Relaxed structures from a DFT study of an O vacancy near the interface of monoclinic ZrO2(001) on amorphous SiO2

They can include metastable forms and reference structures, such as a clean host or a free molecule. Learned potentials proposed many of the starting structures, and made any amorphous part.

A periodic cell (O177Si39Zr50, charge +1, net moment 1 μB), relaxed in r2SCAN:
266
Lattice="11.5549 0 0 0.1303 11.6515 0 0 0 26.6745" pbc="T T T"
O 0.56 4.119 0.048
O 10.592 1.852 0.108
O 2.906 8.715 0.079
O 8.042 8.918 0.116
O 3.479 11.421 0.063
O 1.195 6.809 0.208
O 6.226 4.204 0.312
O 2.804 2.299 0.502
O 9.758 5.346 0.545
O 0.605 9.387 0.491
O 7.506 0.284 0.624
O 5.503 7.117 0.719
Zr 5.737 11.492 0.683
Zr 3.583 6.838 0.957
Zr 10.098 9.079 0.982
Zr 0.804 2.253 1.232
Zr 7.846 4.524 1.234
Zr 9.2 0.776 1.402
Zr 4.773 3.225 1.38
Zr 2.433 10.186 1.536
Zr 0.159 5.63 1.582
Zr 6.892 8.045 1.665
O 1.208 0.32 1.791
O 8.382 2.703 1.84
O 3.687 4.952 1.785
O 10.758 7.422 2.038
O 5.994 9.836 1.961
O 5.514 1.482 2.381
O 10.206 10.78 2.425
O 7.813 6.218 2.469
O 0.926 3.813 2.558
O 3.321 8.45 2.578
O 10.908 1.755 2.764
O 6.361 4.054 2.844
O 1.73 6.323 2.84
O 8.705 8.721 2.756
O 3.926 11.057 2.754
O 3.543 2.874 3.225
O 10.412 5.152 3.243
O 8.16 0.525 3.313
O 1.256 9.817 3.277
O 5.891 7.61 3.471
Zr 0.214 0.002 3.679
Zr 7.218 2.321 3.697
Zr 2.659 4.66 3.734
Zr 9.595 7.019 3.734
Zr 4.886 9.423 3.762
Zr 3.99 1.072 4.012
Zr 1.796 8.01 4.137
Zr 8.739 10.367 4.127
Zr 10.962 3.384 4.17
Zr 6.375 5.743 4.179
O 1.961 0.781 4.435
O 8.946 3.029 4.544
O 4.383 5.394 4.545
O 11.335 7.6 4.614
O 6.723 9.975 4.626
O 5.911 1.294 5.062
O 1.318 3.667 5.132
O 8.284 5.954 5.142
O 10.612 10.636 5.074
O 3.676 8.318 5.187
O 4.402 10.831 5.348
O 11.263 1.467 5.38
O 6.671 3.789 5.421
O 9.038 8.432 5.436
O 2.105 6.127 5.461
O 3.634 2.099 5.913
O 1.384 9.076 5.941
O 10.583 4.431 5.989
O 8.335 11.371 5.995
O 6.018 6.736 6.075
Zr 1.62 1.746 6.333
Zr 6.3 11.182 6.274
Zr 8.56 4.055 6.388
Zr 3.967 6.412 6.431
Zr 10.955 8.677 6.397
Zr 9.993 0.411 6.748
Zr 5.348 2.806 6.761
Zr 0.783 5.101 6.825
Zr 7.821 7.323 6.82
Zr 3.141 9.723 6.77
O 2.237 11.551 7.107
O 9.072 2.249 7.191
O 4.452 4.603 7.227
O 11.435 6.919 7.305
O 6.25 1.106 7.702
O 10.976 10.358 7.688
O 1.663 3.389 7.755
O 8.655 5.687 7.813
O 4.046 8.028 7.821
O 5.023 10.521 7.907
O 0.128 1.279 7.998
O 7.097 3.655 8.053
O 2.479 5.958 8.104
O 9.425 8.247 8.081
O 2.029 9.362 8.543
O 8.907 0.09 8.572
O 4.279 2.441 8.582
O 11.231 4.739 8.678
O 6.74 7.106 8.711
Zr 1.115 11.198 8.949
Zr 7.992 1.892 8.975
Zr 3.347 4.246 9.059
Zr 5.684 8.825 9.071
Zr 10.323 6.567 9.154
Zr 4.749 0.6 9.331
Zr 0.162 2.917 9.43
Zr 9.462 9.914 9.397
Zr 7.154 5.245 9.505
Zr 2.505 7.612 9.522
O 2.757 0.202 9.733
O 7.438 9.639 9.691
O 5.147 4.911 9.95
O 9.725 2.429 9.96
O 0.542 7.144 10.005
O 6.636 0.843 10.305
O 11.347 10.21 10.26
O 2.029 3.195 10.367
O 9.021 5.43 10.472
O 4.45 7.786 10.47
O 0.484 0.984 10.608
O 7.407 3.313 10.606
O 5.168 10.309 10.58
O 2.869 5.632 10.72
O 9.776 7.982 10.796
O 4.356 1.634 11.11
O 2.125 8.931 11.173
O 9.028 11.035 11.186
O 11.334 3.904 11.328
Zr 2.333 1.209 11.609
O 6.752 6.155 11.602
Zr 9.288 3.648 11.689
Zr 7.107 10.556 11.659
Zr 4.745 5.938 11.75
Zr 0.115 8.33 11.802
Zr 6.174 2.217 11.864
Zr 10.82 11.641 11.903
Zr 3.874 9.543 11.997
Zr 1.559 4.628 12.121
O 7.539 8.808 12.361
O 3.069 11.243 12.438
Zr 8.478 7.089 12.464
O 5.023 3.861 12.594
O 1.482 6.94 12.646
O 11.04 9.921 12.769
O 7.262 0.684 12.95
O 9.693 1.666 12.908
O 2.56 2.901 12.931
O 7.658 3.095 13.137
O 4.02 7.767 13.095
O 0.699 0.632 13.212
O 9.425 4.98 13.183
O 5.517 10.605 13.159
O 10.572 7.118 13.261
O 3.296 5.444 13.381
Si 4.016 3.084 13.639
O 4.78 1.577 13.677
Si 8.29 1.72 13.741
O 0.464 4.83 13.729
Si 2.724 6.941 13.681
Si 10.664 5.634 14.027
Si 5.055 0.035 14.32
O 1.583 9.885 14.32
O 8.168 7.045 14.447
Si 0.845 11.369 14.54
O 3.904 3.522 15.141
O 2.282 7.472 15.149
O 3.956 11.074 15.132
O 10.889 11.125 15.122
O 8.213 1.688 15.363
O 6.147 0.257 15.472
O 10.485 5.433 15.621
Si 1.6 8.874 15.613
O 9.045 9.231 15.635
O 1.553 0.392 15.768
Si 8.335 7.771 15.871
O 11.607 8.75 16.048
Si 10.438 9.893 16.094
Si 6.897 1.395 16.327
Si 2.938 11.192 16.369
O 6.002 2.749 16.525
O 6.875 7.928 16.52
Si 4.607 3.598 16.584
O 2.458 9.674 16.745
O 4.77 5.177 16.87
O 9.177 7.011 17.058
Si 10.376 5.931 17.157
O 3.46 0.316 17.611
O 3.52 2.975 17.593
O 0.219 6.61 17.608
O 10.316 10.477 17.577
O 4.652 7.752 17.721
O 7.215 0.777 17.783
Si 6.155 8.379 17.88
Si 4.251 6.201 18.024
O 6.373 9.971 17.971
O 10.121 4.777 18.307
O 2.673 6.078 18.261
Si 3.091 1.673 18.433
O 1.515 1.648 18.75
Si 7.076 11.172 18.804
Si 1.229 6.46 18.857
Si 10.134 10.729 19.152
O 5.053 5.715 19.34
O 6.722 7.757 19.28
O 8.531 10.805 19.444
O 10.788 0.432 19.545
O 1.321 7.843 19.67
O 4 1.719 19.75
Si 10.823 4.449 19.769
O 0.649 5.3 19.826
Si 0.391 1.493 19.915
O 11.183 2.903 20.024
O 10.835 9.522 19.982
O 5.993 11.478 19.964
Si 6.219 6.484 20.143
O 7.463 5.503 20.399
Si 0.728 9.044 20.545
O 1.825 10.251 20.512
Si 4.842 0.792 20.759
O 9.874 4.865 21.017
O 1.188 1.029 21.275
O 3.689 0.006 21.628
O 5.847 1.747 21.579
Si 8.399 5.027 21.627
O 5.547 6.872 21.579
Si 2.21 11.357 21.65
O 5.288 4.247 22.066
O 0.552 8.595 22.099
O 7.801 3.604 22.201
Si 6.292 3.029 22.43
Si 5.103 5.748 22.657
O 8.367 6.19 22.785
O 1.727 10.715 23.088
O 3.602 5.861 23.185
Si 0.763 9.431 23.465
O 6.099 2.51 23.965
O 6.06 5.887 23.96
O 10.888 9.902 24.042
Si 7.471 6.635 24.076
O 7.228 8.211 24.328
O 10.214 0.703 24.402
O 1.728 4.705 24.408
O 11.338 3 24.474
O 3.563 1.452 24.637
Si 3.242 5.19 24.62
O 1.357 8.478 24.635
O 8.375 10.488 24.564
O 10.806 5.525 24.817
Si 9.903 10.859 24.868
Si 4.842 2.449 24.955
O 4.168 3.91 25.021
Si 0.346 4.381 25.11
Si 11.191 1.622 25.259
O 8.229 6.061 25.404
Si 7.377 9.472 25.35
O 1.139 1.072 25.712
O 3.462 6.233 25.785
Si 9.786 6.247 25.838
O 6.036 10.245 25.799
Si 2.775 1.1 26.014
O 10.235 7.76 26.073
Si 1.404 8.288 26.233
O 5.27 1.849 26.421
O 10.057 10.859 26.493

A periodic cell (O177Si39Zr50, charge +2), relaxed in r2SCAN:
266
Lattice="11.5549 0 0 0.1303 11.6515 0 0 0 26.6745" pbc="T T T"
O 0.562 4.117 0.042
O 10.585 1.854 0.106
O 2.909 8.719 0.077
O 8.057 8.924 0.125
O 3.474 11.423 0.06
O 1.205 6.811 0.21
O 6.223 4.211 0.306
O 2.806 2.299 0.503
O 9.768 5.346 0.549
O 0.61 9.389 0.487
O 7.501 0.295 0.627
O 5.524 7.148 0.69
Zr 5.732 11.5 0.692
Zr 3.61 6.851 0.931
Zr 10.107 9.082 0.973
Zr 0.803 2.254 1.221
Zr 7.847 4.533 1.217
Zr 9.2 0.772 1.394
Zr 4.764 3.235 1.36
Zr 2.43 10.191 1.527
Zr 0.173 5.628 1.569
Zr 6.907 8.055 1.664
O 1.203 0.319 1.793
O 8.376 2.707 1.839
O 3.698 4.976 1.792
O 10.769 7.422 2.039
O 6.052 9.861 2.015
O 5.512 1.503 2.376
O 10.203 10.785 2.431
O 7.822 6.224 2.468
O 0.936 3.814 2.554
O 3.328 8.461 2.584
O 3.944 11.064 2.726
O 10.906 1.757 2.761
O 6.365 4.072 2.836
O 8.717 8.72 2.766
O 1.723 6.327 2.856
O 3.537 2.888 3.212
O 10.42 5.146 3.241
O 8.136 0.509 3.323
O 1.259 9.821 3.281
O 5.874 7.599 3.45
Zr 0.204 0 3.671
Zr 7.221 2.336 3.665
Zr 2.665 4.673 3.731
Zr 9.62 7.012 3.713
Zr 4.891 9.426 3.756
Zr 3.968 1.085 3.986
Zr 1.808 8.016 4.134
Zr 8.728 10.356 4.129
Zr 10.975 3.38 4.16
Zr 6.377 5.751 4.166
O 1.956 0.79 4.428
O 8.954 3.009 4.537
O 4.398 5.392 4.567
O 11.35 7.603 4.614
O 6.72 9.898 4.731
O 5.898 1.318 5.042
O 1.324 3.671 5.132
O 8.302 5.918 5.141
O 10.593 10.623 5.076
O 3.692 8.322 5.201
O 4.386 10.857 5.321
O 11.264 1.453 5.382
O 6.676 3.786 5.417
O 9.044 8.395 5.436
O 2.12 6.132 5.473
O 3.636 2.112 5.906
O 1.398 9.082 5.947
O 10.589 4.414 5.992
O 8.321 11.347 6.017
O 6.052 6.798 6.065
Zr 6.281 11.284 6.212
Zr 1.624 1.745 6.33
Zr 8.572 4.004 6.372
Zr 3.977 6.424 6.434
Zr 10.971 8.674 6.392
Zr 10.001 0.392 6.754
Zr 5.334 2.841 6.764
Zr 0.787 5.097 6.824
Zr 7.903 7.22 6.781
Zr 3.156 9.723 6.771
O 2.275 11.555 7.118
O 9.067 2.219 7.189
O 4.473 4.632 7.251
O 11.425 6.918 7.308
O 6.227 1.13 7.702
O 10.985 10.343 7.693
O 1.664 3.388 7.755
O 8.679 5.654 7.793
O 4.063 8.019 7.848
O 5.153 10.424 7.853
O 0.134 1.266 7.993
O 7.105 3.656 8.056
O 2.474 5.962 8.113
O 9.393 8.241 8.063
O 2.047 9.359 8.548
O 8.914 0.081 8.578
O 4.266 2.449 8.584
O 11.239 4.742 8.683
O 6.755 7.141 8.651
Zr 7.991 1.883 8.98
Zr 1.118 11.193 8.953
Zr 3.336 4.253 9.072
Zr 10.326 6.561 9.162
Zr 5.636 8.787 9.154
Zr 4.744 0.61 9.333
Zr 0.16 2.914 9.431
Zr 9.459 9.901 9.406
Zr 7.138 5.244 9.51
Zr 2.486 7.607 9.541
O 7.417 9.638 9.637
O 2.767 0.188 9.734
O 9.72 2.427 9.954
O 5.143 4.919 9.956
O 0.538 7.14 10.014
O 6.63 0.836 10.303
O 11.349 10.21 10.262
O 2.024 3.195 10.37
O 9.01 5.425 10.45
O 4.439 7.783 10.507
O 0.487 0.98 10.602
O 7.397 3.315 10.603
O 5.147 10.301 10.592
O 2.871 5.631 10.735
O 9.774 7.984 10.788
O 4.357 1.634 11.095
O 2.121 8.928 11.19
O 9.02 11.017 11.181
O 11.326 3.898 11.325
Zr 2.328 1.209 11.613
O 6.746 6.149 11.589
Zr 9.282 3.645 11.691
Zr 7.097 10.562 11.654
Zr 4.738 5.916 11.783
Zr 0.109 8.328 11.82
Zr 6.173 2.214 11.871
Zr 10.816 11.638 11.904
Zr 3.863 9.542 12.039
Zr 1.548 4.624 12.137
O 7.499 8.795 12.313
O 3.073 11.252 12.447
Zr 8.467 7.091 12.473
O 5.016 3.857 12.6
O 1.475 6.929 12.656
O 11.02 9.919 12.77
O 7.265 0.683 12.943
O 9.688 1.669 12.897
O 2.558 2.895 12.932
O 7.655 3.091 13.135
O 4.014 7.749 13.111
O 0.699 0.622 13.199
O 9.407 4.991 13.171
O 5.522 10.606 13.161
O 10.562 7.118 13.26
O 3.281 5.43 13.399
O 4.779 1.571 13.667
Si 8.29 1.718 13.745
Si 4.01 3.075 13.651
O 0.439 4.819 13.728
Si 2.713 6.93 13.701
Si 10.645 5.633 14.033
Si 5.058 0.033 14.329
O 1.581 9.877 14.312
O 8.156 7.067 14.44
Si 0.849 11.368 14.537
O 3.961 11.06 15.132
O 10.892 11.132 15.115
O 3.901 3.51 15.151
O 2.268 7.469 15.16
O 8.216 1.688 15.362
O 6.152 0.267 15.472
O 10.462 5.433 15.62
Si 1.591 8.876 15.619
O 9.04 9.245 15.621
O 1.565 0.396 15.752
Si 8.331 7.789 15.874
O 11.598 8.759 16.046
Si 10.431 9.905 16.093
Si 6.9 1.403 16.335
Si 2.942 11.195 16.37
O 6.008 2.758 16.522
O 6.87 7.94 16.517
Si 4.61 3.603 16.595
O 2.45 9.681 16.745
O 4.768 5.184 16.865
O 9.18 7.028 17.051
Si 10.37 5.938 17.161
O 3.465 0.325 17.605
O 3.526 2.981 17.605
O 0.222 6.608 17.595
O 10.305 10.49 17.573
O 4.651 7.758 17.719
O 7.212 0.782 17.788
Si 6.151 8.387 17.881
Si 4.252 6.206 18.025
O 6.37 9.979 17.968
O 10.11 4.79 18.311
O 2.674 6.082 18.259
Si 3.091 1.676 18.439
O 1.514 1.646 18.747
Si 7.072 11.174 18.81
Si 1.228 6.462 18.852
Si 10.128 10.735 19.152
O 5.058 5.719 19.337
O 6.724 7.762 19.278
O 8.527 10.808 19.446
O 10.785 0.436 19.543
O 1.315 7.847 19.663
O 3.995 1.716 19.757
Si 10.821 4.455 19.769
O 0.647 5.304 19.82
Si 0.388 1.497 19.912
O 11.181 2.908 20.017
O 10.831 9.525 19.974
O 5.988 11.476 19.969
Si 6.223 6.49 20.142
O 7.469 5.512 20.405
Si 0.722 9.047 20.54
O 1.82 10.252 20.513
Si 4.838 0.788 20.766
O 9.878 4.869 21.023
O 1.183 1.033 21.274
O 3.684 0.005 21.637
O 5.843 1.743 21.587
Si 8.403 5.027 21.63
O 5.55 6.875 21.58
Si 2.204 11.359 21.65
O 5.294 4.247 22.066
O 0.541 8.597 22.096
O 7.805 3.602 22.199
Si 6.297 3.027 22.426
Si 5.107 5.748 22.652
O 8.37 6.182 22.8
O 1.714 10.72 23.09
O 3.604 5.853 23.18
Si 0.756 9.432 23.46
O 6.104 2.515 23.967
O 6.055 5.889 23.965
Si 7.468 6.628 24.084
O 10.881 9.893 24.054
O 7.233 8.206 24.343
O 10.212 0.7 24.4
O 1.73 4.702 24.407
O 11.332 3.002 24.47
O 3.564 1.451 24.633
Si 3.246 5.183 24.612
O 1.357 8.478 24.631
O 8.365 10.495 24.576
O 10.807 5.527 24.817
Si 4.844 2.446 24.949
Si 9.898 10.859 24.867
O 4.165 3.905 25.038
Si 0.346 4.38 25.101
Si 11.185 1.624 25.254
O 8.225 6.056 25.42
Si 7.377 9.469 25.358
O 1.135 1.085 25.721
O 3.468 6.23 25.778
Si 9.787 6.244 25.838
O 6.035 10.229 25.833
Si 2.774 1.103 26.007
O 10.24 7.755 26.08
Si 1.408 8.289 26.225
O 5.269 1.846 26.42
O 10.054 10.865 26.497

A periodic cell (O177Si39Zr50), relaxed in r2SCAN:
266
Lattice="11.5549 0 0 0.1303 11.6515 0 0 0 26.6745" pbc="T T T"
O 10.609 1.847 0.11
O 0.565 4.119 0.052
O 2.911 8.711 0.086
O 8.039 8.913 0.114
O 3.494 11.418 0.072
O 1.194 6.807 0.205
O 6.229 4.199 0.309
O 2.808 2.298 0.494
O 9.76 5.347 0.541
O 0.61 9.388 0.496
O 7.518 0.277 0.614
O 5.49 7.101 0.746
Zr 5.749 11.492 0.689
Zr 3.569 6.828 0.984
Zr 10.1 9.079 0.992
Zr 0.814 2.25 1.244
Zr 7.847 4.519 1.238
Zr 9.205 0.783 1.408
Zr 4.784 3.215 1.389
Zr 0.156 5.63 1.592
Zr 2.446 10.18 1.552
Zr 6.886 8.042 1.672
O 1.224 0.32 1.794
O 8.396 2.705 1.825
O 3.683 4.93 1.778
O 5.973 9.827 1.941
O 10.759 7.421 2.035
O 5.516 1.461 2.365
O 10.212 10.778 2.418
O 7.812 6.214 2.464
O 0.925 3.811 2.561
O 3.326 8.441 2.583
O 8.706 8.722 2.749
O 10.916 1.751 2.766
O 6.362 4.04 2.842
O 1.745 6.318 2.826
O 3.921 11.044 2.788
O 3.549 2.858 3.229
O 10.414 5.155 3.241
O 8.178 0.538 3.302
O 1.255 9.809 3.273
O 5.912 7.618 3.488
Zr 0.226 0.001 3.688
Zr 7.214 2.313 3.719
Zr 2.661 4.646 3.737
Zr 9.586 7.023 3.746
Zr 4.895 9.419 3.784
Zr 4.017 1.064 4.039
Zr 1.797 8.003 4.143
Zr 8.747 10.378 4.126
Zr 10.954 3.384 4.177
Zr 6.383 5.734 4.187
O 1.967 0.763 4.449
O 8.943 3.038 4.547
O 4.379 5.398 4.526
O 11.334 7.592 4.613
O 6.737 10.011 4.577
O 5.903 1.34 5.046
O 1.316 3.663 5.132
O 8.285 5.97 5.129
O 10.627 10.643 5.07
O 3.669 8.31 5.184
O 11.262 1.475 5.38
O 6.675 3.811 5.426
O 9.045 8.454 5.431
O 4.439 10.803 5.389
O 2.102 6.119 5.452
O 3.622 2.09 5.92
O 1.38 9.073 5.935
O 10.581 4.441 5.985
O 8.347 11.389 5.978
O 6.009 6.693 6.079
Zr 1.618 1.738 6.337
Zr 8.551 4.09 6.397
Zr 3.968 6.397 6.431
Zr 10.952 8.678 6.399
Zr 6.344 11.017 6.37
Zr 9.986 0.421 6.744
Zr 5.364 2.763 6.744
Zr 0.784 5.099 6.823
Zr 7.767 7.409 6.836
Zr 3.14 9.716 6.777
O 2.213 11.541 7.108
O 9.073 2.268 7.194
O 4.434 4.575 7.203
O 11.441 6.916 7.303
O 6.255 1.064 7.698
O 10.964 10.366 7.681
O 1.657 3.383 7.756
O 8.634 5.702 7.823
O 4.016 8.017 7.818
O 0.121 1.28 8.004
O 7.082 3.648 8.047
O 4.924 10.558 7.965
O 2.476 5.945 8.099
O 9.441 8.245 8.089
O 2.003 9.357 8.54
O 8.892 0.095 8.567
O 4.286 2.43 8.575
O 11.22 4.734 8.672
O 6.73 7.108 8.723
Zr 1.107 11.193 8.948
Zr 7.98 1.895 8.967
Zr 3.352 4.232 9.042
Zr 5.713 8.859 9.022
Zr 10.317 6.566 9.145
Zr 4.744 0.595 9.335
Zr 0.156 2.915 9.426
Zr 9.44 9.921 9.386
Zr 7.157 5.255 9.486
Zr 2.51 7.61 9.51
O 2.74 0.208 9.744
O 7.443 9.623 9.758
O 5.144 4.919 9.933
O 9.718 2.429 9.964
O 0.536 7.144 10.001
O 6.631 0.851 10.31
O 11.325 10.209 10.255
O 2.023 3.19 10.364
O 9.018 5.431 10.477
O 4.43 7.78 10.465
O 0.472 0.984 10.614
O 7.4 3.321 10.601
O 5.173 10.322 10.592
O 2.858 5.623 10.705
O 9.766 7.976 10.805
O 4.345 1.643 11.121
O 2.111 8.949 11.159
O 9.019 11.054 11.191
O 11.331 3.91 11.327
Zr 2.325 1.212 11.609
O 6.749 6.174 11.598
Zr 9.281 3.656 11.678
Zr 4.739 5.966 11.717
Zr 7.104 10.552 11.677
Zr 0.107 8.337 11.785
Zr 6.168 2.225 11.855
Zr 10.809 11.645 11.898
Zr 3.862 9.553 11.974
Zr 1.559 4.633 12.104
O 7.569 8.825 12.421
O 3.06 11.251 12.449
Zr 8.478 7.093 12.457
O 5.02 3.869 12.584
O 1.478 6.955 12.632
O 11.045 9.929 12.77
O 9.687 1.67 12.915
O 2.553 2.912 12.932
O 7.249 0.693 12.96
O 7.653 3.105 13.134
O 4.012 7.797 13.098
O 0.685 0.641 13.224
O 9.432 4.979 13.183
O 5.506 10.606 13.17
O 10.57 7.127 13.268
O 3.299 5.463 13.362
Si 4.013 3.098 13.626
O 4.771 1.587 13.687
Si 8.281 1.73 13.737
O 0.475 4.845 13.727
Si 2.721 6.955 13.666
Si 10.67 5.639 14.019
Si 5.041 0.043 14.319
O 1.573 9.89 14.326
O 8.166 7.021 14.457
Si 0.827 11.37 14.54
O 3.911 3.55 15.128
O 2.273 7.471 15.142
O 3.943 11.091 15.141
O 10.873 11.118 15.13
O 8.202 1.698 15.362
O 6.133 0.26 15.478
O 10.49 5.43 15.618
Si 1.593 8.871 15.608
O 9.035 9.217 15.647
O 1.529 0.386 15.782
Si 8.329 7.754 15.87
O 11.602 8.743 16.052
Si 10.429 9.882 16.095
Si 6.889 1.4 16.321
Si 2.919 11.19 16.37
O 5.994 2.752 16.532
O 6.87 7.917 16.528
Si 4.6 3.603 16.574
O 2.451 9.668 16.746
O 4.768 5.177 16.885
O 9.168 6.997 17.065
Si 10.372 5.923 17.15
O 3.435 0.307 17.623
O 3.504 2.97 17.571
O 0.21 6.608 17.612
O 10.311 10.461 17.584
O 4.646 7.757 17.727
O 7.214 0.782 17.779
Si 6.151 8.38 17.88
Si 4.245 6.205 18.029
O 6.374 9.972 17.968
O 10.122 4.766 18.302
O 2.666 6.082 18.264
Si 3.08 1.677 18.425
O 1.504 1.666 18.752
Si 7.073 11.177 18.797
Si 1.221 6.46 18.858
Si 10.128 10.727 19.153
O 6.713 7.765 19.288
O 5.039 5.726 19.353
O 8.525 10.811 19.446
O 10.784 0.434 19.538
O 3.994 1.732 19.738
O 1.31 7.843 19.67
Si 10.817 4.449 19.767
O 0.645 5.298 19.827
Si 0.384 1.496 19.915
O 11.171 2.903 20.036
O 10.829 9.529 19.997
O 5.986 11.486 19.954
Si 6.21 6.493 20.15
O 7.454 5.509 20.396
O 1.823 10.252 20.508
Si 0.725 9.046 20.55
Si 4.838 0.804 20.746
O 9.866 4.873 21.01
O 1.181 1.027 21.272
O 3.687 0.016 21.616
O 5.843 1.762 21.561
Si 8.393 5.034 21.624
O 5.545 6.881 21.588
Si 2.209 11.358 21.647
O 5.283 4.257 22.066
O 0.563 8.592 22.103
O 7.796 3.61 22.195
Si 6.286 3.036 22.427
Si 5.101 5.755 22.667
O 8.365 6.199 22.777
O 1.735 10.714 23.083
O 3.602 5.875 23.195
Si 0.77 9.431 23.47
O 6.096 2.505 23.955
O 6.067 5.887 23.961
O 10.893 9.905 24.03
Si 7.475 6.641 24.077
O 7.228 8.216 24.322
O 10.224 0.702 24.402
O 1.729 4.711 24.409
O 11.355 2.993 24.478
O 3.568 1.445 24.637
Si 3.242 5.195 24.631
O 1.366 8.484 24.64
O 8.384 10.483 24.557
O 10.807 5.518 24.816
Si 9.911 10.857 24.869
Si 4.842 2.447 24.954
O 4.171 3.909 24.998
Si 0.351 4.379 25.118
Si 11.206 1.614 25.264
O 8.237 6.062 25.395
Si 7.38 9.476 25.351
O 1.15 1.051 25.702
O 3.467 6.229 25.798
Si 9.792 6.249 25.84
O 6.041 10.253 25.783
Si 2.783 1.091 26.018
O 10.239 7.763 26.065
Si 1.409 8.29 26.242
O 5.276 1.851 26.415
O 10.066 10.853 26.489
